Relaxed structures: Rh(001) on ZrO2(001) (baddeleyite structure)

The metal film is strained to fit the substrate, and the learned potential PET-MAD placed it. DFT then relaxed the substrate's upper half and the film's two nearest planes, with the rest of the film rigid.

The strained film alone (60 Rh atoms), relaxed in r2SCAN+rVV10:
60
Lattice="0 10.4647 0 -10.2613 -5.2324 0 0 0 28.4694" pbc="T T F"
Rh -4.518 -1.612 16.936
Rh -9.462 -2.754 16.966
Rh -6.998 -2.035 16.966
Rh -1.69 1.813 16.993
Rh -2.27 -0.795 17.246
Rh -8.703 -0.105 17.264
Rh -6.039 0.535 17.271
Rh -9.321 2.479 17.293
Rh -6.602 3.154 17.296
Rh -3.803 3.785 17.306
Rh -1.08 4.402 17.274
Rh -10.002 5.1 17.277
Rh -7.33 5.788 17.275
Rh -4.549 6.337 17.281
Rh -1.778 7.004 17.302
Rh -4.173 -0.12 19.1
Rh -7.645 1.61 19.108
Rh -4.923 2.267 19.07
Rh -8.301 4.069 19.084
Rh -5.576 4.744 19.078
Rh -2.841 5.435 19.088
Rh -0.116 6.143 19.106
Rh -6.224 7.215 19.13
Rh -3.487 7.903 19.122
Rh -0.75 8.604 19.103
Rh -8.965 -3.952 19.18
Rh -9.7 -1.534 19.204
Rh -7 -0.843 19.194
Rh -1.431 0.589 19.194
Rh -2.181 2.992 19.172
Rh -7.966 -2.398 21.01
Rh -5.23 -1.7 21.01
Rh -2.493 -1.003 21.01
Rh -8.65 0.044 21.01
Rh -5.914 0.741 21.01
Rh -3.177 1.439 21.01
Rh -0.441 2.137 21.01
Rh -9.334 2.485 21.01
Rh -6.598 3.183 21.01
Rh -3.861 3.881 21.01
Rh -1.125 4.578 21.01
Rh -10.018 4.927 21.01
Rh -7.282 5.625 21.01
Rh -4.545 6.323 21.01
Rh -1.809 7.02 21.01
Rh -8.992 -3.968 22.904
Rh -9.676 -1.526 22.904
Rh -6.94 -0.828 22.904
Rh -4.203 -0.131 22.904
Rh -1.467 0.567 22.904
Rh -7.624 1.613 22.904
Rh -4.888 2.311 22.904
Rh -2.151 3.009 22.904
Rh -8.308 4.055 22.904
Rh -5.572 4.753 22.904
Rh -2.835 5.45 22.904
Rh -0.099 6.148 22.904
Rh -6.256 7.195 22.904
Rh -3.519 7.892 22.904
Rh -0.783 8.59 22.904

The substrate's slab alone (64 O and 32 Zr atoms), relaxed in r2SCAN+rVV10:
96
Lattice="0 10.4647 0 -10.2613 -5.2324 0 0 0 28.4694" pbc="T T F"
O -8.759 -3.71 5.5
O -8.759 1.522 5.5
O -3.629 1.522 5.5
O -3.629 6.755 5.5
O -6.431 -1.037 5.853
O -6.431 4.196 5.853
O -1.3 4.196 5.853
O -1.3 9.428 5.853
Zr -9.981 -4.991 6.418
Zr -9.981 0.241 6.418
Zr -4.851 0.241 6.418
Zr -4.851 5.473 6.418
Zr -7.605 -2.447 6.655
Zr -7.605 2.785 6.655
Zr -2.474 2.785 6.655
Zr -2.474 8.018 6.655
O -6.096 1.551 7.164
O -0.965 1.551 7.164
O -6.096 6.784 7.164
O -0.965 6.784 7.164
O -9.188 -1.32 7.59
O -4.058 -1.32 7.59
O -9.188 3.913 7.59
O -4.058 3.913 7.59
O -8.831 -4.009 8.071
O -8.831 1.223 8.071
O -3.7 1.223 8.071
O -3.7 6.456 8.071
O -6.849 -1.682 8.598
O -6.849 3.55 8.598
O -1.718 3.55 8.598
O -1.718 8.783 8.598
Zr -5.176 2.394 9.004
Zr -0.045 2.394 9.004
Zr -5.176 7.626 9.004
Zr -0.045 7.626 9.004
Zr -8.047 -0.236 9.369
Zr -2.917 -0.236 9.369
Zr -8.047 4.996 9.369
Zr -2.917 4.996 9.369
O -6.389 0.945 9.763
O -1.259 0.945 9.763
O -6.389 6.177 9.763
O -1.259 6.177 9.763
O -9.638 -1.351 10.402
O -4.507 -1.351 10.402
O -9.638 3.881 10.402
O -4.507 3.881 10.402
O -9.185 -3.903 10.714
O -9.185 1.329 10.714
O -4.054 1.329 10.714
O -4.054 6.562 10.714
O -7.26 -0.959 11.239
O -2.129 -0.959 11.239
O -7.26 4.274 11.239
O -2.129 4.274 11.239
Zr -5.622 0.237 11.675
Zr -0.491 0.237 11.675
Zr -5.622 5.469 11.675
Zr -0.491 5.469 11.675
Zr -8.484 -2.384 12.033
Zr -8.484 2.849 12.033
Zr -3.353 2.849 12.033
Zr -3.353 8.081 12.033
O -6.824 1.673 12.448
O -1.694 1.673 12.448
O -6.824 6.905 12.448
O -1.694 6.905 12.448
O -9.956 -1.216 12.957
O -4.825 -1.216 12.957
O -9.956 4.016 12.957
O -4.825 4.016 12.957
O -9.614 -3.903 13.477
O -9.614 1.33 13.477
O -4.484 1.33 13.477
O -4.484 6.562 13.477
O -7.555 -1.527 13.861
O -7.555 3.705 13.861
O -2.425 3.705 13.861
O -2.425 8.937 13.861
Zr -6.062 -2.779 14.391
Zr -6.062 2.454 14.391
Zr -0.931 2.454 14.391
Zr -0.931 7.686 14.391
Zr -8.808 -0.228 14.624
Zr -3.678 -0.228 14.624
Zr -8.808 5.005 14.624
Zr -3.678 5.005 14.624
O -7.24 1.054 15.202
O -2.109 1.054 15.202
O -7.24 6.287 15.202
O -2.109 6.287 15.202
O -10.035 -1.509 15.535
O -4.904 -1.509 15.535
O -10.035 3.724 15.535
O -4.904 3.724 15.535

The strained film alone (60 Rh atoms), relaxed in r2SCAN+rVV10:
60
Lattice="0 10.4647 0 -10.2613 -5.2324 0 0 0 28.4694" pbc="T T F"
Rh -7.528 -2.191 17.867
Rh -4.792 -1.494 17.867
Rh -2.056 -0.796 17.867
Rh -8.212 0.25 17.867
Rh -5.476 0.948 17.867
Rh -2.74 1.646 17.867
Rh -0.003 2.343 17.867
Rh -8.896 2.692 17.867
Rh -6.16 3.39 17.867
Rh -3.424 4.087 17.867
Rh -0.688 4.785 17.867
Rh -9.581 5.134 17.867
Rh -6.844 5.831 17.867
Rh -4.108 6.529 17.867
Rh -1.372 7.227 17.867
Rh -8.553 -3.761 19.698
Rh -9.237 -1.319 19.698
Rh -6.501 -0.622 19.698
Rh -3.765 0.076 19.698
Rh -1.028 0.774 19.698
Rh -9.921 1.123 19.698
Rh -7.185 1.82 19.698
Rh -4.449 2.518 19.698
Rh -1.712 3.216 19.698
Rh -7.869 4.262 19.698
Rh -5.133 4.96 19.698
Rh -2.396 5.657 19.698
Rh -5.817 7.401 19.698
Rh -3.081 8.099 19.698
Rh -0.344 8.797 19.698
Rh -7.528 -2.191 21.595
Rh -4.791 -1.494 21.595
Rh -2.055 -0.796 21.595
Rh -8.212 0.251 21.595
Rh -5.475 0.948 21.595
Rh -2.739 1.646 21.595
Rh -0.003 2.344 21.595
Rh -8.896 2.692 21.595
Rh -6.159 3.39 21.595
Rh -3.423 4.088 21.595
Rh -0.687 4.785 21.595
Rh -9.58 5.134 21.595
Rh -6.843 5.832 21.595
Rh -4.107 6.529 21.595
Rh -1.371 7.227 21.595
Rh -8.554 -3.761 23.489
Rh -9.238 -1.319 23.489
Rh -6.501 -0.621 23.489
Rh -3.765 0.076 23.489
Rh -1.029 0.774 23.489
Rh -9.922 1.123 23.489
Rh -7.186 1.82 23.489
Rh -4.449 2.518 23.489
Rh -1.713 3.216 23.489
Rh -7.87 4.262 23.489
Rh -5.133 4.96 23.489
Rh -2.397 5.657 23.489
Rh -5.817 7.401 23.489
Rh -3.081 8.099 23.489
Rh -0.345 8.797 23.489
